Relaxed structures from a DFT study of a vacancy of Ga in GaP (F-43m)

They can include metastable forms and reference structures, such as a clean host or a free molecule. Learned potentials proposed many of the starting structures, and made any amorphous part.

A periodic cell (Ga127P128, charge -1, net moment 2 μB), relaxed in DD-r2SCAN (10.7% exact exchange):
255
Lattice="-10.8878 10.8878 10.8878 10.8878 -10.8878 10.8878 10.8878 10.8878 -10.8878" pbc="T T T"
P 12.081 9.624 -9.624
Ga 10.964 8.196 -8.196
Ga 8.197 10.862 -8.168
P 6.809 6.803 -6.803
P 12.249 6.793 -6.792
P 9.545 9.504 -6.804
P 6.82 12.244 -6.811
Ga 5.446 5.444 -5.444
Ga 10.892 5.44 -5.44
Ga 8.175 8.166 -5.446
Ga 5.452 10.886 -5.446
P 6.801 4.08 -4.08
P 12.249 4.076 -4.076
P 4.084 6.806 -4.083
P 9.527 6.8 -4.079
P 6.809 9.525 -4.082
P 4.087 12.249 -4.085
Ga 5.427 2.722 -2.722
Ga 10.886 2.718 -2.718
Ga 16.337 2.724 -2.723
Ga 2.725 5.436 -2.725
Ga 8.163 5.441 -2.721
Ga 13.612 5.443 -2.722
Ga 5.445 8.165 -2.723
Ga 10.89 8.166 -2.725
Ga 2.723 10.887 -2.723
Ga 8.167 10.889 -2.722
Ga 5.444 13.613 -2.72
Ga 2.717 16.342 -2.711
P 6.792 1.359 -1.358
P 12.25 1.358 -1.358
P 17.699 1.365 -1.365
P 4.061 4.066 -1.355
P 9.523 4.079 -1.358
P 14.974 4.082 -1.36
P 1.361 6.801 -1.362
P 6.799 6.799 -1.359
P 12.249 6.803 -1.36
P 4.083 9.526 -1.361
P 9.526 9.525 -1.361
P 1.361 12.249 -1.362
P 6.805 12.249 -1.36
P 4.082 14.973 -1.36
P 1.371 17.701 -1.345
Ga 2.644 2.646 -0.068
Ga 5.412 0 0
Ga 10.885 0 0
Ga 16.346 0 0
Ga 8.154 2.718 -0.002
Ga 13.614 2.721 0.001
Ga -0.001 5.434 0.001
Ga 5.428 5.428 -0.007
Ga 10.886 5.441 -0.001
Ga 2.72 8.162 -0.001
Ga 8.163 8.161 -0.002
Ga 0 10.888 0
Ga 5.443 10.888 0
Ga 2.72 13.614 0.002
Ga -0.001 16.342 -0.001
Ga 2.644 19.129 0.069
P 1.371 4.074 1.346
P 6.792 -1.359 1.359
P 12.25 -1.359 1.359
P 17.699 -1.365 1.365
P -1.374 1.382 1.382
P 4.041 1.35 1.351
P 9.522 1.361 1.361
P 14.978 1.36 1.36
P 6.792 4.076 1.362
P 12.25 4.082 1.362
P -1.358 6.806 1.361
P 4.082 6.803 1.361
P 9.524 6.801 1.361
P 1.361 9.526 1.363
P 6.805 9.526 1.361
P -1.361 12.249 1.363
P 4.083 12.249 1.361
P 1.361 14.974 1.362
P -1.343 17.692 1.384
P 4.061 17.709 1.355
Ga 2.644 -0.069 2.647
Ga 5.427 -2.722 2.722
Ga 10.886 -2.718 2.718
Ga 16.337 -2.724 2.724
Ga 8.154 -0.002 2.718
Ga 13.614 0.001 2.721
Ga 0.029 2.712 2.712
Ga 5.412 2.702 2.702
Ga 10.885 2.721 2.721
Ga 16.345 2.719 2.719
Ga -2.716 5.442 2.722
Ga 2.717 5.434 2.712
Ga 8.158 5.437 2.719
Ga 13.612 5.443 2.724
Ga -0.001 8.165 2.725
Ga 5.444 8.163 2.721
Ga 10.887 8.163 2.723
Ga -2.725 10.89 2.727
Ga 2.723 10.888 2.724
Ga 8.167 10.886 2.723
Ga 0.002 13.613 2.722
Ga 5.445 13.611 2.723
Ga -2.713 16.334 2.722
Ga 2.725 16.34 2.725
P 6.801 -4.08 4.08
P 12.249 -4.076 4.076
P 4.061 -1.355 4.066
P 9.523 -1.358 4.079
P 14.974 -1.36 4.083
P 1.371 1.345 4.075
P 6.792 1.361 4.076
P 12.25 1.361 4.082
P -1.355 4.077 4.077
P 4.08 4.08 4.08
P 9.524 4.083 4.084
P 14.978 4.081 4.081
P -4.082 6.803 4.083
P 1.364 6.803 4.082
P 6.806 6.805 4.085
P 12.252 6.806 4.085
P -1.364 9.527 4.087
P 4.087 9.526 4.086
P 9.529 9.527 4.082
P -4.089 12.247 4.089
P 1.361 12.248 4.085
P 6.809 12.251 4.082
P -1.361 14.967 4.088
P 4.084 14.969 4.084
Ga 5.446 -5.444 5.444
Ga 10.892 -5.44 5.44
Ga 2.725 -2.725 5.436
Ga 8.163 -2.721 5.442
Ga 13.612 -2.722 5.443
Ga -0.001 0.001 5.434
Ga 5.428 -0.007 5.429
Ga 10.886 -0.001 5.441
Ga -2.716 2.721 5.442
Ga 2.717 2.712 5.434
Ga 8.158 2.718 5.437
Ga 13.612 2.723 5.444
Ga -5.447 5.448 5.449
Ga 0.001 5.442 5.443
Ga 5.441 5.44 5.44
Ga 10.889 5.445 5.446
Ga 2.724 8.164 5.445
Ga 8.172 8.166 5.446
Ga -0.002 10.889 5.447
Ga 5.452 10.889 5.447
Ga -2.725 13.609 5.447
Ga 2.724 13.61 5.445
Ga -2.73 8.169 5.451
Ga -5.46 10.895 5.46
P 6.809 -6.803 6.803
P 12.249 -6.793 6.793
P 4.084 -4.083 6.807
P 9.527 -4.079 6.8
P 1.361 -1.362 6.802
P 6.799 -1.359 6.799
P 12.249 -1.36 6.803
P -1.358 1.361 6.806
P 4.082 1.36 6.803
P 9.524 1.361 6.801
P -4.082 4.083 6.803
P 1.364 4.082 6.803
P 6.806 4.085 6.805
P 12.252 4.085 6.806
P -6.808 6.808 6.808
P -1.364 6.805 6.805
P 4.09 6.807 6.808
P 9.533 6.811 6.811
P -4.096 9.526 6.813
P 1.362 9.526 6.806
P 6.82 9.532 6.812
P -1.365 12.246 6.809
P 4.086 12.248 6.806
Ga 10.964 -8.196 8.196
Ga 8.175 -5.446 8.166
Ga 5.445 -2.723 8.165
Ga 10.89 -2.725 8.166
Ga 2.72 -0.001 8.162
Ga 8.163 -0.002 8.162
Ga -0.001 2.725 8.166
Ga 5.444 2.72 8.163
Ga 10.887 2.722 8.163
Ga 2.724 5.444 8.165
Ga 8.172 5.446 8.167
Ga -2.73 5.451 8.17
Ga -5.476 8.186 8.186
Ga -0.003 8.167 8.167
Ga 5.457 8.169 8.169
Ga 10.916 8.176 8.176
Ga -2.734 10.89 8.17
Ga 2.726 10.887 8.167
Ga 8.197 10.914 8.169
P 9.545 -6.804 9.504
P 6.809 -4.082 9.525
P 4.083 -1.361 9.526
P 9.526 -1.361 9.525
P 1.361 1.362 9.527
P 6.805 1.36 9.526
P -1.364 4.087 9.527
P 4.087 4.086 9.527
P 9.529 4.082 9.527
P -4.096 6.812 9.527
P 1.362 6.806 9.527
P 6.82 6.812 9.532
P -6.847 9.537 9.538
P -1.366 9.527 9.527
P 4.09 9.528 9.528
P 9.514 9.506 9.506
P 12.081 -9.624 9.625
Ga 8.197 -8.168 10.862
Ga 5.452 -5.446 10.886
Ga 2.723 -2.724 10.888
Ga 8.167 -2.722 10.889
Ga 0 0 10.888
Ga 5.443 0 10.888
Ga -2.725 2.726 10.89
Ga 2.723 2.724 10.888
Ga 8.167 2.722 10.887
Ga -0.002 5.447 10.889
Ga 5.452 5.446 10.89
Ga -5.46 5.459 10.895
Ga -2.734 8.17 10.89
Ga 2.726 8.167 10.887
Ga 8.197 8.168 10.914
P 6.82 -6.812 12.244
P 4.087 -4.086 12.249
P 1.361 -1.363 12.25
P 6.805 -1.36 12.25
P -1.361 1.363 12.249
P 4.083 1.361 12.25
P -4.089 4.089 12.247
P 1.361 4.085 12.248
P -1.365 6.809 12.247
P 4.086 6.806 12.248
P 6.809 4.082 12.251
Ga 5.444 -2.721 13.613
Ga 2.72 0.001 13.614
Ga 0.002 2.722 13.613
Ga 5.445 2.723 13.611
Ga -2.725 5.447 13.609
Ga 2.724 5.445 13.61
P 4.082 -1.361 14.973
P 1.361 1.362 14.974
P -1.361 4.088 14.967
P 4.084 4.083 14.969
Ga 2.717 -2.712 16.342
Ga -0.001 -0.001 16.342
Ga -2.713 2.722 16.334
Ga 2.725 2.725 16.34
P 1.371 -1.345 17.701
P -1.343 1.384 17.692
P 4.061 1.355 17.71
Ga 2.644 0.068 19.13

A periodic cell (Ga127P128, charge -2, net moment 1 μB), relaxed in DD-r2SCAN (10.7% exact exchange):
255
Lattice="-10.8878 10.8878 10.8878 10.8878 -10.8878 10.8878 10.8878 10.8878 -10.8878" pbc="T T T"
Ga 10.891 8.178 -8.178
Ga 8.188 10.908 -8.185
P 6.805 6.807 -6.806
P 12.247 6.809 -6.809
P 9.528 9.532 -6.809
P 6.809 12.249 -6.809
Ga 5.445 5.449 -5.432
Ga 10.888 5.448 -5.447
Ga 8.169 8.172 -5.45
Ga 5.449 10.889 -5.449
P 12.248 4.084 -4.083
P 4.075 6.786 -4.064
P 9.528 6.808 -4.085
P 6.804 9.528 -4.085
P 4.082 12.246 -4.083
P 6.8 14.971 -4.08
Ga 10.881 2.725 -2.72
Ga 16.341 2.72 -2.72
Ga 5.383 2.804 -2.675
Ga 8.153 5.45 -2.727
Ga 13.611 5.445 -2.723
Ga 5.445 8.154 -2.726
Ga 10.888 8.169 -2.726
Ga 2.724 10.878 -2.72
Ga 8.166 10.889 -2.725
Ga 5.441 13.61 -2.72
Ga 2.718 16.339 -2.72
Ga 2.797 5.358 -2.635
P 6.794 1.381 -1.382
P 12.247 1.363 -1.359
P 17.701 1.363 -1.36
P 9.518 4.084 -1.362
P 14.974 4.084 -1.362
P 6.805 6.808 -1.358
P 12.248 6.806 -1.361
P 4.081 9.518 -1.36
P 9.529 9.531 -1.361
P 6.803 12.248 -1.36
P 4.081 14.973 -1.359
P 1.373 6.766 -1.348
P 1.495 1.446 -1.226
P 3.998 3.949 -1.226
Ga 5.383 5.398 -0.082
Ga 10.884 0 0.003
Ga 16.34 0.004 -0.003
Ga 8.145 2.722 0
Ga 13.611 2.722 0
Ga 10.881 5.442 -0.003
Ga 2.723 8.135 0.001
Ga 8.16 8.164 -0.008
Ga 0.001 10.878 0.003
Ga 5.44 10.879 -0.003
Ga 2.721 13.608 0
Ga 0.001 16.339 -0.003
Ga 0.086 5.358 0.076
P 1.495 3.949 1.277
P 6.794 4.104 1.341
P 1.339 20.425 1.341
P 12.248 -1.363 1.364
P 17.697 -1.357 1.361
P 6.79 -1.346 1.351
P 4.1 1.343 1.379
P -1.334 1.366 1.357
P 9.523 1.363 1.359
P 14.973 1.361 1.361
P 12.247 4.082 1.359
P -1.343 6.786 1.354
P 4.078 6.777 1.357
P 9.525 6.807 1.359
P 1.361 9.518 1.359
P 6.8 9.522 1.361
P -1.361 12.246 1.361
P 4.082 12.246 1.361
P 1.362 14.973 1.359
Ga 5.439 -2.712 2.718
Ga 10.889 -2.727 2.731
Ga 16.337 -2.717 2.721
Ga 2.683 0.023 2.7
Ga 8.155 0.004 2.718
Ga 13.613 -0.002 2.724
Ga 10.884 2.719 2.722
Ga 16.34 2.726 2.719
Ga 0.046 2.804 2.661
Ga 5.421 2.761 2.7
Ga -2.711 5.449 2.724
Ga 2.639 5.398 2.661
Ga 8.154 5.44 2.71
Ga 13.609 5.443 2.72
Ga 5.424 8.144 2.702
Ga -0.005 8.154 2.724
Ga 10.884 8.165 2.721
Ga -2.728 10.889 2.728
Ga 2.718 10.879 2.719
Ga 8.16 10.882 2.721
Ga 0.001 13.61 2.72
Ga 5.446 13.606 2.724
Ga -2.722 16.335 2.721
Ga 2.724 16.335 2.722
P 6.803 -4.077 4.082
P 12.247 -4.089 4.094
P 9.521 -1.36 4.082
P 14.969 -1.365 4.087
P 4.072 -1.346 4.069
P 1.339 1.381 4.073
P 6.79 1.372 4.069
P 12.248 1.358 4.085
P -1.365 4.081 4.084
P 4.063 4.104 4.073
P 9.523 4.084 4.079
P 14.971 4.082 4.082
P -4.085 6.807 4.083
P 1.363 6.808 4.084
P 6.8 6.804 4.078
P 12.248 6.802 4.079
P -1.363 9.528 4.083
P 4.082 9.522 4.079
P 9.524 9.527 4.082
P -4.087 12.249 4.088
P 1.362 12.248 4.082
P 6.809 12.25 4.087
P -1.359 14.971 4.079
P 4.085 14.972 4.085
Ga 5.452 -5.446 5.449
Ga 2.722 -2.715 5.437
Ga 0.003 0.013 5.432
Ga 5.439 0.004 5.434
Ga 10.889 -0.009 5.449
Ga -2.721 2.731 5.439
Ga 2.722 2.722 5.424
Ga 8.159 2.722 5.437
Ga 13.611 2.721 5.445
Ga -5.446 5.448 5.445
Ga -0.006 5.45 5.431
Ga 5.431 5.44 5.432
Ga 10.883 5.444 5.441
Ga -2.728 8.172 5.448
Ga 2.713 8.164 5.439
Ga 8.159 8.162 5.438
Ga 13.601 8.171 5.446
Ga -0.004 10.889 5.445
Ga 5.442 10.882 5.439
Ga -2.727 13.619 5.446
Ga 2.722 13.609 5.445
Ga 10.911 -5.467 5.478
Ga 8.174 -2.73 5.452
Ga 13.62 -2.738 5.46
Ga -5.464 10.908 5.467
Ga 10.883 10.886 5.456
P 6.815 -6.804 6.811
P 12.261 -6.817 6.844
P 4.085 -4.08 6.802
P 9.534 -4.09 6.813
P 1.36 -1.357 6.802
P 6.803 -1.36 6.8
P 12.247 -1.372 6.811
P -1.364 1.363 6.804
P 4.08 1.363 6.802
P 9.523 1.359 6.802
P 1.359 4.085 6.797
P 6.8 4.084 6.802
P 12.248 4.083 6.805
P -1.364 6.808 6.807
P 4.08 6.807 6.804
P 9.524 6.803 6.803
P -4.088 9.532 6.806
P 1.36 9.531 6.808
P 6.803 9.527 6.803
P 4.085 12.249 6.805
P -6.81 12.254 6.833
P -1.363 12.251 6.803
P -4.082 14.968 6.802
Ga 8.199 -5.467 8.19
Ga 10.911 -2.755 8.19
Ga 5.452 -2.727 8.168
Ga 2.724 0 8.163
Ga 8.17 -0.009 8.168
Ga 0.001 2.725 8.159
Ga 5.443 2.719 8.163
Ga 10.886 2.72 8.165
Ga -2.726 5.448 8.167
Ga 2.718 5.442 8.159
Ga 8.162 5.444 8.162
Ga -5.457 8.178 8.17
Ga -0.005 8.169 8.167
Ga 5.442 8.165 8.163
Ga 10.882 8.179 8.16
Ga -2.734 10.9 8.17
Ga 2.721 10.89 8.168
Ga 8.177 10.886 8.161
Ga 10.974 -8.241 8.252
P 9.565 -6.817 9.54
P 6.815 -4.089 9.526
P 4.085 -1.363 9.527
P 9.532 -1.372 9.526
P 1.362 1.363 9.526
P 6.806 1.358 9.527
P 12.247 1.358 9.526
P -1.362 4.084 9.527
P 4.081 4.082 9.526
P 9.526 4.083 9.526
P -4.088 6.809 9.526
P 1.36 6.806 9.527
P 6.8 6.802 9.527
P 12.247 6.813 9.526
P -6.825 9.537 9.506
P -1.365 9.531 9.526
P 4.083 9.529 9.528
P 9.523 9.526 9.53
Ga -5.467 10.91 10.849
Ga 8.196 -8.167 10.889
Ga 5.453 -5.445 10.891
Ga 2.722 -2.722 10.889
Ga 8.181 -2.738 10.898
Ga 0.001 0.002 10.888
Ga 5.445 -0.002 10.892
Ga -2.722 2.721 10.889
Ga 2.721 2.722 10.89
Ga 8.166 2.721 10.889
Ga -5.445 5.447 10.891
Ga -0.002 5.445 10.89
Ga 5.441 5.443 10.888
Ga -8.166 8.186 10.888
Ga -2.729 8.173 10.889
Ga 2.723 8.166 10.889
Ga 8.167 8.171 10.88
P 6.813 -6.805 12.247
P 4.085 -4.083 12.249
P 6.809 -1.365 12.248
P -6.808 6.809 12.247
P 9.524 6.806 12.247
P 1.362 -1.359 12.25
P -1.361 1.361 12.252
P 4.082 1.361 12.252
P -4.082 4.084 12.252
P 1.359 4.084 12.253
P 6.803 4.082 12.25
P -1.365 6.808 12.251
P 4.082 6.805 12.252
Ga 5.442 -2.717 13.616
Ga 2.718 0.004 13.619
Ga 0.001 2.72 13.62
Ga 5.44 2.726 13.619
Ga -2.718 5.442 13.619
Ga 2.724 5.443 13.62
P 4.082 -1.357 14.976
P 1.361 1.363 14.98
P -1.356 4.084 14.982
P 4.081 4.083 14.98
Ga -2.707 2.712 16.348
Ga 2.723 2.721 16.363
P 4.08 -4.081 17.691
P 1.363 -1.362 17.69
P -1.343 1.369 17.712
Ga 2.639 0.061 19.1
Ga 0.046 0.061 21.694

A periodic cell (Ga127P128, charge -3), relaxed in DD-r2SCAN (10.7% exact exchange):
255
Lattice="-10.8878 10.8878 10.8878 10.8878 -10.8878 10.8878 10.8878 10.8878 -10.8878" pbc="T T T"
Ga 10.91 8.195 -8.189
Ga 8.194 10.91 -8.189
P 6.807 6.807 -6.806
P 12.249 6.813 -6.81
P 9.534 9.534 -6.813
P 6.812 12.25 -6.809
Ga 8.175 8.175 -5.454
Ga 5.447 5.448 -5.43
Ga 10.89 5.452 -5.45
Ga 5.451 10.89 -5.45
P 6.799 4.076 -4.078
P 12.246 4.084 -4.083
P 4.076 6.799 -4.078
P 9.527 6.807 -4.086
P 14.971 6.802 -4.081
P 6.807 9.528 -4.086
P 4.083 12.247 -4.083
P 6.802 14.972 -4.081
Ga 10.877 2.726 -2.72
Ga 5.373 2.8 -2.652
Ga 2.799 5.374 -2.652
Ga 8.151 5.448 -2.726
Ga 13.612 5.442 -2.721
Ga 5.447 8.151 -2.726
Ga 10.89 8.171 -2.73
Ga 2.726 10.877 -2.72
Ga 8.171 10.89 -2.73
Ga 5.442 13.612 -2.721
P 6.771 1.367 -1.354
P 12.244 1.362 -1.36
P 17.702 1.361 -1.36
P 9.515 4.082 -1.36
P 14.973 4.081 -1.36
P 1.367 6.772 -1.354
P 6.799 6.799 -1.355
P 12.246 6.805 -1.362
P 4.081 9.516 -1.36
P 9.528 9.529 -1.362
P 1.362 12.245 -1.36
P 6.804 12.247 -1.362
P 4.081 14.974 -1.36
P 1.361 17.703 -1.36
P 1.478 1.478 -1.243
P 3.964 3.965 -1.243
Ga 5.373 5.374 -0.078
Ga 10.877 0.002 0.005
Ga 8.129 2.722 0
Ga 13.609 2.722 0
Ga 10.877 5.441 -0.005
Ga 2.721 8.13 0
Ga 8.157 8.158 -0.012
Ga 0.001 10.877 0.005
Ga 5.441 10.877 -0.005
Ga 2.721 13.609 0
Ga 5.373 0.07 0.078
Ga 0.069 5.374 0.078
P 3.964 1.478 1.243
P 1.478 3.965 1.243
P 6.799 -1.356 1.355
P 12.246 -1.362 1.362
P 17.7 -1.357 1.36
P 1.367 -1.329 1.354
P -1.329 1.367 1.354
P 9.515 1.361 1.36
P 14.973 1.362 1.36
P 6.771 4.076 1.354
P 12.244 4.081 1.36
P -1.357 6.799 1.355
P 4.075 6.772 1.354
P 9.518 6.8 1.36
P 1.361 9.516 1.36
P 6.799 9.519 1.36
P 12.247 9.526 1.363
P -1.362 12.247 1.362
P 4.081 12.245 1.36
P 9.526 12.248 1.362
P 1.361 14.974 1.36
P -1.357 17.7 1.36
Ga 5.448 -2.708 2.726
Ga 10.89 -2.728 2.73
Ga 16.339 -2.716 2.719
Ga 8.151 -0.005 2.726
Ga 13.612 0.001 2.721
Ga 2.799 0.069 2.652
Ga 5.373 2.644 2.652
Ga 10.877 2.717 2.72
Ga 16.341 2.726 2.72
Ga 0.069 2.8 2.652
Ga -2.709 5.448 2.726
Ga 2.643 5.374 2.652
Ga 8.136 5.421 2.699
Ga 13.606 5.442 2.721
Ga 5.42 8.136 2.699
Ga -0.005 8.151 2.726
Ga 10.878 8.16 2.719
Ga -2.729 10.891 2.73
Ga 2.716 10.877 2.72
Ga 8.159 10.879 2.719
Ga 0 13.612 2.721
Ga 5.442 13.607 2.721
Ga -2.717 16.34 2.719
Ga 2.726 16.342 2.72
P 6.807 -4.085 4.086
P 12.249 -4.088 4.091
P 4.076 -1.356 4.078
P 9.527 -1.364 4.086
P 14.971 -1.359 4.081
P 1.367 1.367 4.05
P 6.799 1.367 4.078
P 12.246 1.36 4.083
P -1.357 4.076 4.078
P 4.075 4.076 4.05
P 9.518 4.082 4.078
P 14.971 4.084 4.083
P -4.085 6.807 4.086
P 1.366 6.799 4.078
P 6.796 6.797 4.075
P 12.247 6.802 4.081
P -1.365 9.528 4.086
P 4.081 9.519 4.078
P 9.523 9.524 4.082
P -4.088 12.25 4.091
P 1.359 12.247 4.083
P 6.802 12.247 4.081
P -1.36 14.972 4.081
P 4.083 14.972 4.083
Ga 5.451 -5.447 5.45
Ga 2.733 -2.714 5.436
Ga 0.022 0.022 5.414
Ga 5.448 -0.005 5.43
Ga 10.89 -0.009 5.45
Ga -2.715 2.733 5.436
Ga 2.721 2.722 5.408
Ga 8.157 2.71 5.436
Ga 13.609 2.722 5.444
Ga -0.005 5.448 5.43
Ga 5.42 5.421 5.414
Ga 10.878 5.441 5.438
Ga -5.448 5.452 5.45
Ga 2.709 8.158 5.436
Ga 8.155 8.156 5.434
Ga -0.009 10.89 5.45
Ga 5.44 10.879 5.438
Ga 2.721 13.61 5.444
Ga 10.91 -5.467 5.473
Ga 8.175 -2.732 5.454
Ga 13.621 -2.73 5.452
Ga -2.733 8.175 5.454
Ga 13.597 8.173 5.452
Ga -5.467 10.91 5.473
Ga 10.882 10.883 5.458
Ga -2.731 13.621 5.452
Ga 8.173 13.598 5.452
P 6.812 -6.806 6.809
P 12.255 -6.812 6.838
P 9.534 -4.091 6.813
P 1.361 -1.357 6.797
P 6.807 -1.364 6.806
P 12.249 -1.369 6.809
P -1.357 1.362 6.797
P 4.081 1.361 6.794
P 9.528 1.36 6.807
P 1.361 4.082 6.794
P 6.799 4.082 6.797
P 12.247 4.084 6.805
P -6.807 6.813 6.809
P -1.365 6.807 6.806
P 4.081 6.8 6.797
P 9.523 6.803 6.802
P -4.092 9.534 6.813
P 1.359 9.529 6.807
P 6.803 9.524 6.802
P -1.37 12.25 6.809
P 4.084 12.248 6.805
P -6.812 12.255 6.838
Ga 8.194 -5.467 8.188
Ga 10.91 -2.752 8.188
Ga 5.451 -2.728 8.169
Ga 2.726 0.002 8.155
Ga 8.171 -0.009 8.169
Ga 0.001 2.726 8.155
Ga 5.441 2.717 8.155
Ga 10.888 2.719 8.167
Ga 2.716 5.441 8.155
Ga 8.159 5.441 8.157
Ga -2.729 5.452 8.169
Ga 13.604 5.454 8.168
Ga -5.467 8.195 8.188
Ga -0.009 8.172 8.169
Ga 5.44 8.16 8.157
Ga 10.882 8.18 8.161
Ga -2.752 10.91 8.188
Ga 2.718 10.889 8.167
Ga 8.179 10.883 8.161
Ga 5.453 13.605 8.168
P 9.559 -6.812 9.534
P 6.812 -4.088 9.528
P 4.083 -1.362 9.525
P 9.531 -1.369 9.528
P 1.362 1.362 9.523
P 6.804 1.36 9.525
P -1.362 4.084 9.525
P 4.081 4.081 9.523
P 9.526 4.084 9.526
P -4.088 6.813 9.528
P 1.359 6.805 9.525
P 6.802 6.802 9.526
P -1.37 9.531 9.528
P 4.084 9.526 9.526
P 9.531 9.532 9.533
P -6.812 9.559 9.534
Ga 8.201 -8.166 10.888
Ga 5.453 -5.447 10.892
Ga 2.721 -2.722 10.888
Ga 8.173 -2.73 10.9
Ga 0 0.001 10.885
Ga 5.442 0.001 10.89
Ga -2.723 2.722 10.888
Ga 2.721 2.722 10.888
Ga 8.165 2.722 10.888
Ga 0 5.442 10.89
Ga 5.442 5.442 10.885
Ga -5.447 5.454 10.892
Ga 10.889 5.454 10.883
Ga -8.167 8.201 10.888
Ga -2.731 8.173 10.9
Ga 2.721 8.166 10.888
Ga 8.173 8.173 10.876
Ga 5.453 10.89 10.883
P 6.814 -6.806 12.248
P 4.084 -4.083 12.25
P 6.802 -1.359 12.25
P -4.084 4.084 12.25
P -6.806 6.815 12.248
P -1.36 6.802 12.25
P 4.081 1.362 12.252
P 1.361 4.081 12.252
P 6.804 4.084 12.25
P 4.083 6.805 12.25
Ga 5.44 -2.716 13.618
Ga 2.716 0.002 13.62
Ga 0.001 2.717 13.62
Ga 5.441 2.726 13.62
Ga -2.717 5.441 13.618
Ga 2.726 5.441 13.62
P 4.081 -1.357 14.979
P 1.361 1.361 14.981
P -1.357 4.082 14.979
P 4.081 4.082 14.981
Ga 2.721 2.722 16.368
P 1.366 -1.356 17.698
P -1.357 1.367 17.698
Ga 2.643 0.069 19.124
Ga 0.069 2.644 19.124
Ga 0.069 0.07 21.698
